Relaxed structures from a DFT study of the etch step (*Si)GeBr3 + H(g) → *Si• + GeHBr3(g) (H• breaking the last Ge-Si back bond, from the Ge side) on Si(111), with one H on each top Si atom

They can include metastable forms and reference structures, such as a clean host or a free molecule. Learned potentials proposed many of the starting structures, and made any amorphous part.

A slab (3 Br, 1 Ge, 18 H and 54 Si atoms, net moment 1 μB), relaxed in r2SCAN+rVV10 with the first 27 atoms held:
76
Lattice="11.531 0 0 -5.7655 9.9861 0 0 0 27.5" pbc="T T F"
H 1.922 1.11 6
H 5.765 1.11 6
H 9.609 1.11 6
H 0 4.438 6
H 3.844 4.438 6
H 7.687 4.438 6
H -1.922 7.767 6
H 1.922 7.767 6
H 5.766 7.767 6
Si 1.922 1.11 7.496
Si 5.765 1.11 7.496
Si 9.609 1.11 7.496
Si 0 4.438 7.496
Si 3.844 4.438 7.496
Si 7.687 4.438 7.496
Si -1.922 7.767 7.496
Si 1.922 7.767 7.496
Si 5.766 7.767 7.496
Si 0 0 8.28
Si 3.844 0 8.28
Si 7.687 0 8.28
Si -1.922 3.329 8.28
Si 1.922 3.329 8.28
Si 5.766 3.329 8.28
Si -3.844 6.657 8.28
Si 0 6.657 8.28
Si 3.844 6.657 8.28
Si 3.844 0.006 10.623
Si 7.692 0.002 10.629
Si 11.527 0.002 10.629
Si 1.922 3.328 10.637
Si 5.767 3.328 10.637
Si 9.609 3.324 10.629
Si 0.006 6.654 10.622
Si 3.844 6.658 10.637
Si 7.682 6.654 10.623
Si 0.001 2.219 11.428
Si 3.845 2.222 11.433
Si 7.688 2.219 11.429
Si -1.921 5.549 11.386
Si 1.926 5.546 11.433
Si 5.763 5.546 11.433
Si -3.841 8.876 11.387
Si 0 8.875 11.386
Si 3.845 8.877 11.428
Si -1.921 5.556 13.719
Si -3.835 8.872 13.721
Si -0.006 8.872 13.721
Si 0.001 2.219 13.784
Si 3.845 2.194 13.8
Si 7.69 2.218 13.785
Si 1.901 5.56 13.8
Si 5.788 5.56 13.8
Si 3.845 8.877 13.783
Si 1.913 1.08 14.532
Si 5.778 1.079 14.532
Si 9.612 1.109 14.546
Si -0.03 4.443 14.531
Si 3.845 4.438 14.508
Si 7.72 4.443 14.532
Si -1.92 7.766 14.5
Si 1.904 7.79 14.532
Si 5.787 7.79 14.532
H 1.915 0.994 16.019
H 5.776 0.99 16.019
H 9.612 1.108 16.041
H -0.108 4.488 16.018
H 7.798 4.49 16.019
H -1.919 7.765 15.994
H 1.829 7.834 16.019
H 5.863 7.835 16.019
Ge 3.848 4.434 16.925
Br 5.693 3.367 17.838
Br 2.015 3.368 17.858
Br 3.851 6.549 17.868
H 4.025 4.059 20.243

A molecule (3 Br, 1 Ge and 1 H atoms), relaxed in r2SCAN+rVV10:
5
pbc="F F F"
Ge -0.002 -0.006 0.162
Br 1.891 -1.002 -0.636
Br -0.049 2.168 -0.529
Br -1.826 -1.094 -0.674
H -0.015 -0.066 1.678
